Relaxed point defects in AgInTe2 (P-4m2)

Each is one defect in a periodic cell, named by the atoms that it adds and removes. Nearby atoms may have rearranged, and its site needn't be the most stable one. Unless it was free, the lattice is the bulk crystal's, which may come from another functional.

One interstitial H atom (Ag2HIn2Te4), relaxed in r2SCAN+rVV10 with the lattice free:
9
Lattice="-4.4455 -5.104 -0.0366 4.3931 -0.0001 -6.143 17.677 -0.0004 -12.2127" pbc="T T T"
In 15.36 -2.648 -15.275
Ag 8.41 -5.097 -11.791
Te 13.218 -2.576 -10.913
Te 6.89 -5.097 -7.999
H 5.379 -5.097 -7.206
Ag 0.023 -5.097 -6.075
Te 4.379 -2.514 -4.807
In 2.128 -2.441 -3.026
Te -2.156 -5.097 -1.649
